Relaxed structures from a DFT study of F on N's site in a stack of amorphous HfO2 between TiN(001) electrodes with 5.2 more O per nm²

They can include metastable forms and reference structures, such as a clean host or a free molecule. Learned potentials proposed many of the starting structures, and made any amorphous part.

A periodic cell (Hf53N65O118Ti65), relaxed in r2SCAN:
301
Lattice="10.79 0 0 0 10.79 0 0.7237 -0.3621 28.615" pbc="T T T"
Ti 3.448 3.932 -0.002
N 2.107 10.216 0.041
Ti 4.34 10.673 0.047
N 3.896 1.911 0.14
Ti 10.09 3.125 0.076
N 9.682 5.209 0.104
N 3.004 6.068 0.115
N 7.213 6.878 0.132
Ti 2.503 8.151 0.085
N 8.862 9.372 0.13
N 6.352 0.26 0.22
N 10.471 1.085 0.248
N 7.991 2.723 0.244
N 1.371 3.542 0.227
N 5.553 4.404 0.176
N 0.527 7.699 0.184
N 4.769 8.565 0.177
N 8.428 0.654 2.241
N 1.787 1.486 2.22
N 10.081 3.145 2.23
N 3.462 3.978 2.199
Ti 5.539 4.369 2.177
N 7.608 4.806 2.219
N 0.957 5.633 2.222
Ti 3.03 6.047 2.236
N 5.12 6.469 2.198
N 9.257 7.296 2.207
Ti 0.495 7.734 2.235
N 2.61 8.142 2.177
Ti 4.731 8.564 2.218
N 6.793 8.963 2.205
Ti 8.868 9.38 2.244
Ti 2.141 10.213 2.228
N 4.275 10.625 2.189
Ti 6.397 0.267 2.251
Ti 10.459 1.049 2.273
Ti 3.915 1.917 2.254
N 5.945 2.317 2.251
Ti 7.971 2.722 2.265
Ti 1.388 3.543 2.271
Ti 9.68 5.229 2.272
Ti 7.218 6.875 2.255
N 0.116 9.791 2.266
N 5.529 4.392 4.278
N 3.049 6.051 4.317
N 7.19 6.875 4.335
N 0.548 7.717 4.341
Ti 2.633 8.148 4.323
N 4.702 8.543 4.324
N 2.207 10.211 4.325
Ti 4.286 10.642 4.308
N 6.358 0.25 4.368
Ti 8.424 0.653 4.393
N 10.492 1.074 4.374
Ti 1.78 1.483 4.379
N 3.872 1.908 4.35
Ti 5.939 2.373 4.43
N 8.005 2.731 4.378
Ti 10.072 3.15 4.355
N 1.383 3.563 4.363
Ti 3.509 3.978 4.376
Ti 7.545 4.791 4.409
N 9.668 5.222 4.354
Ti 0.971 5.635 4.376
Ti 5.131 6.419 4.369
Ti 9.268 7.295 4.374
Ti 6.764 8.944 4.352
N 8.842 9.371 4.357
Ti 0.122 9.797 4.396
Ti 3.956 1.923 6.446
Ti 3.103 6.005 6.396
N 5.108 6.532 6.435
Ti 7.164 6.839 6.42
Ti 0.556 7.725 6.447
Ti 4.703 8.611 6.419
Ti 2.237 10.234 6.432
Ti 6.364 0.193 6.498
N 8.416 0.652 6.531
Ti 10.466 1.078 6.465
N 1.791 1.494 6.509
N 5.965 2.237 6.524
Ti 7.949 2.737 6.465
N 10.076 3.148 6.532
Ti 1.347 3.552 6.471
N 3.398 3.949 6.481
N 7.675 4.814 6.497
Ti 9.705 5.214 6.455
N 0.989 5.651 6.473
N 9.269 7.301 6.514
N 2.63 8.138 6.463
N 6.766 8.933 6.515
Ti 8.805 9.387 6.473
N 10.921 9.794 6.519
N 4.288 10.636 6.462
N 3.053 6.027 8.419
N 10.522 1.093 8.534
N 3.871 1.88 8.482
Ti 3.572 3.969 8.53
N 9.678 5.235 8.52
Ti 1.029 5.677 8.546
Ti 5.14 6.349 8.477
N 7.197 6.863 8.481
N 4.678 8.542 8.523
N 2.24 10.218 8.501
N 6.349 0.199 8.593
Ti 1.795 1.475 8.599
N 8.021 2.733 8.551
N 1.417 3.579 8.614
Ti 7.581 4.795 8.607
Ti 9.222 7.306 8.64
N 0.576 7.732 8.596
Ti 2.686 8.151 8.585
N 8.812 9.368 8.594
Ti 5.949 2.33 8.714
Ti 10.029 3.143 8.746
N 5.581 4.333 8.7
Ti 10.945 9.81 8.655
Ti 6.678 8.893 8.773
Ti 8.442 0.652 8.859
Ti 4.259 10.674 8.924
O 5.008 6.143 10.361
O 3.434 3.791 10.539
O 0.907 5.617 10.537
O 2.688 7.993 10.488
O 0.31 9.82 10.543
O 8.645 0.917 10.6
O 5.612 2.401 10.608
O 10.341 3.432 10.591
O 7.661 4.86 10.614
O 9.41 7.326 10.581
O 6.398 8.515 10.631
O 4.145 0.085 10.691
O 1.838 1.648 10.723
Ti 1.524 3.781 10.777
Hf 5.759 4.4 11.226
Hf 0.728 7.865 11.3
Hf 4.431 7.658 11.529
Hf 9.555 5.276 11.551
Hf 3.907 1.817 11.757
Hf 7.982 8.46 11.918
Hf 0.974 0.271 12.073
O 7.4 10.415 12.418
Hf 8.377 1.406 12.516
O 7.145 2.949 12.552
O 1.892 3.815 12.617
O 1.636 9.205 12.638
O 5.442 6.069 12.724
O 10.891 6.531 12.665
O 9.784 8.908 12.695
O 8.293 6.505 12.798
O 2.963 6.879 12.81
O 10.41 1.424 12.992
O 4.591 3.609 12.951
O 4.552 9.01 12.997
O 2.511 1.045 13.139
O 9.813 4.141 13.142
O 4.981 1.111 13.509
O 7.007 8.303 13.713
Hf 3.345 5.226 13.869
Hf 6.099 10.134 14.022
Hf 0.519 3.313 14.111
Hf 9.768 7.448 14.129
Hf 2.843 8.618 14.228
Hf 6.162 2.86 14.39
Hf 6.641 6.313 14.374
O 7.455 1.152 14.479
O 7.367 4.472 14.7
O 1.605 4.904 14.937
O 0.821 7.8 14.937
Hf 3.28 0.959 15.161
O 4.9 5.16 15.189
O 4.365 9.891 15.236
O 1.857 10.147 15.198
O 3.212 6.953 15.412
O 1.662 2.149 15.52
O 8.551 6.472 15.525
O 9.26 8.876 15.499
O 10.062 0.677 15.842
O 10.1 3.345 15.805
O 4.717 2.373 15.852
O 6.823 9.942 15.995
O 6.179 7.3 16.143
Hf 10.995 9.581 16.26
Hf 8.645 4.551 16.384
Hf 8.166 0.761 16.525
O 7.333 2.745 16.457
Hf 1.359 6.475 16.525
Hf 4.558 6.377 17.045
Hf 7.87 8.225 17.034
Hf 11.138 2.012 17.127
O 3.497 0.436 17.187
O 10.48 5.526 17.176
Hf 5.046 9.826 17.29
O 0.657 8.058 17.492
O 3.984 8.232 17.595
Hf 5.637 2.746 17.682
O 8.96 9.906 17.74
O 0.757 0.082 17.826
O 5.75 4.755 17.842
O 6.424 0.79 17.896
O 2.725 5.799 17.853
O 9.338 1.704 18.115
O 8.168 6.684 18.274
O 8.396 4.327 18.357
O 6.469 8.846 18.465
O 1.708 2.239 18.607
Hf 2.616 0.427 19.03
Hf 9.938 5.894 19.107
O 4.493 2.03 19.227
O 10.662 3.946 19.45
O 4.903 6.493 19.351
O 4.524 10.225 19.422
Hf 10.059 10.488 19.405
O 6.786 2.839 19.632
Hf 6.85 5.481 19.593
Hf 8.862 2.855 19.859
O 9.663 8.377 19.855
Hf 6.261 0.663 19.977
Hf 2.909 6.109 19.999
O 0.914 6.551 19.977
O 1.291 9.899 19.954
O 2.931 4.109 20.133
O 8.293 0.667 20.309
Hf 5.237 8.36 20.266
O 10.572 1.511 20.471
Hf 1.258 2.965 20.616
O 8.648 5.073 20.635
O 7.126 7.294 20.578
O 3.051 8.019 20.772
O 2.637 1.34 20.859
Hf 4.447 3.04 21.015
Hf 0.772 8.321 21.075
O 5.645 4.662 21.318
O 6.418 9.763 21.256
Hf 8.481 8.472 21.602
O 10.142 9.9 21.561
O 5.513 1.436 21.738
O 8.898 2.878 21.966
O 0.58 4.308 22.042
O 2.97 5.914 22.131
O 9.868 7.136 22.107
O 5.207 7.416 22.156
Hf 9.577 0.965 22.363
O 3.872 9.99 22.413
O 3.023 2.999 22.55
Hf 9.43 4.994 22.662
Hf 2.723 0.817 22.87
O 0.699 1.392 22.994
O 1.394 8.361 23.023
O 8.142 10.306 22.954
Hf 3.464 7.863 23.078
Hf 5.809 -0.154 23.16
Hf 5.858 5.609 23.167
O 7.72 5.989 23.19
Hf 2.005 4.737 23.468
O 4.243 1.162 24.201
O 6.412 3.772 24.248
O 10.889 5.744 24.188
O 6.836 1.123 24.401
O 9.292 3.889 24.415
O 3.935 4.515 24.406
O 9.446 1.181 24.534
O 6.566 9.204 24.454
O 1.874 -0.033 24.583
O 2.412 6.616 24.62
O 4.964 6.804 24.575
O 9.654 8.836 24.607
O 4.021 9.084 24.692
O 1.214 3.348 24.843
Hf 11.221 7.716 24.786
Hf 4.87 2.832 25.113
Hf 8.301 10.171 25.126
Hf 11.401 1.452 25.235
Hf 7.924 2.624 25.247
Hf 10.504 4.608 25.959
Hf 5.584 8.273 25.961
Hf 3.675 5.784 26.08
Hf 2.958 9.928 26.125
O 1.23 8.833 26.377
O 6.237 2.524 26.565
O 10.185 6.663 26.576
O 10.253 -0.182 26.747
O 8.499 4.2 26.738
O 7.51 8.817 26.732
O 8.084 0.992 26.75
O 2.273 1.051 26.76
O 10.66 2.675 26.82
O 4.033 3.782 26.769
O 1.697 5.24 26.764
O 5.692 6.25 26.797
O 3.596 7.804 26.825
O 4.949 10.144 26.802
Ti 11.356 9.565 28.066
Ti 9.143 0.397 28.239
Ti 6.741 1.895 28.234
Ti 10.013 6.876 28.392
Ti 8.312 4.428 28.528
Ti 2.465 1.138 28.599
Ti 1.684 5.246 28.602
Ti 5.903 6.13 28.594
Ti 7.548 8.617 28.562
